Relaxed structures: FrSnTe3

Films of FrSnTe3 with (001) faces were cut to different thicknesses. Each has the bulk's composition, and bare surfaces. Indices refer to the conventional cell of the ordered crystal (P-1). The in-plane lattice was held at the bulk's, and all atoms relaxed.

FrSnTe3 (P-1), relaxed in r2SCAN+D3(BJ)-ATM:
{"group": "P-1", "cell": {"a": 7.787, "b": 8.091, "c": 8.456, "alpha": 101.19, "beta": 116.36, "gamma": 102.82}, "sites": [["Fr", "2i", 0.2134, 0.1937, 0.3294], ["Sn", "2i", 0.1609, 0.445, 0.892], ["Te", "2i", 0.2049, 0.6149, 0.6502], ["Te", "2i", 0.2577, 0.702, 0.2205], ["Te", "2i", 0.3292, 0.1864, 0.9123]]}

The (001) surface of FrSnTe3 (P-1), 7.1 Å film, relaxed in HSE06:
10
Lattice="7.8636 -0.1495 0 -1.927 8.4165 0 0 0 17.9598" pbc="T T F"
Fr 4.476 3.13 6.573
Te 3.365 7.327 7.004
Te 0.418 3.847 7.325
Te 1.24 1.382 7.958
Sn 1.005 6.594 8.472
Sn 4.689 7.04 9.488
Te 6.381 3.836 10.002
Te 7.202 1.371 10.634
Te 2.329 6.307 10.955
Fr 3.145 2.089 11.386

The (001) surface of FrSnTe3 (P-1), 7.1 Å film, relaxed in PBEsol:
10
Lattice="7.6328 0.0006 0 -1.7221 7.7478 0 0 0 17.9598" pbc="T T F"
Fr 4.277 3.196 6.534
Te 3.41 7.042 7.045
Te 0.315 3.758 7.298
Te 1.333 1.25 7.967
Sn 1.041 6.33 8.495
Sn 4.728 6.377 9.464
Te 6.16 3.709 9.993
Te 7.177 1.201 10.662
Te 2.36 5.665 10.915
Fr 3.215 1.764 11.425

The (001) surface of FrSnTe3 (P-1), 7.1 Å film, relaxed in r2SCAN:
10
Lattice="7.8492 -0.0464 0 -1.8186 8.1295 0 0 0 17.9598" pbc="T T F"
Fr 4.482 3.234 6.5
Te 3.453 7.238 7.006
Te 0.402 3.888 7.335
Te 1.352 1.398 7.925
Sn 1.076 6.581 8.49
Sn 4.78 6.699 9.47
Te 6.322 3.753 10.035
Te 7.271 1.262 10.625
Te 2.402 6.042 10.954
Fr 3.192 1.916 11.46

The (001) surface of FrSnTe3 (P-1), 7.1 Å film, relaxed in r2SCAN+D3(BJ)-ATM:
10
Lattice="7.7857 -0.0192 0 -1.7782 7.9059 0 0 0 17.9598" pbc="T T F"
Fr 4.435 3.197 6.44
Te 3.443 7.113 7.019
Te 0.368 3.844 7.324
Te 1.391 1.355 7.957
Sn 1.071 6.467 8.508
Sn 4.779 6.477 9.452
Te 6.237 3.683 10.002
Te 7.26 1.194 10.636
Te 2.407 5.831 10.941
Fr 3.193 1.841 11.52
